Relaxed surfaces of PoS2 (R-3m)

Miller indices refer to the conventional cell with roughly a = 3.9 Å, c = 18.1 Å. A slab's termination, or an adsorbate's site, needn't be the most stable one. Unless it was free, the lattice is the bulk crystal's, which may come from another functional.

A (0001) slab (3 Po and 6 S atoms), relaxed in r2SCAN+D4:
9
Lattice="3.9207 0 0 -1.9603 3.3954 0 0 0 29.5017" pbc="T T F"
S 0 0 7.151
Po 0 2.264 8.713
S 1.96 1.132 10.275
S 0 2.264 13.19
Po 1.96 1.132 14.751
S 0 0 16.312
S 1.96 1.132 19.227
Po 0 0 20.789
S 0 2.264 22.351
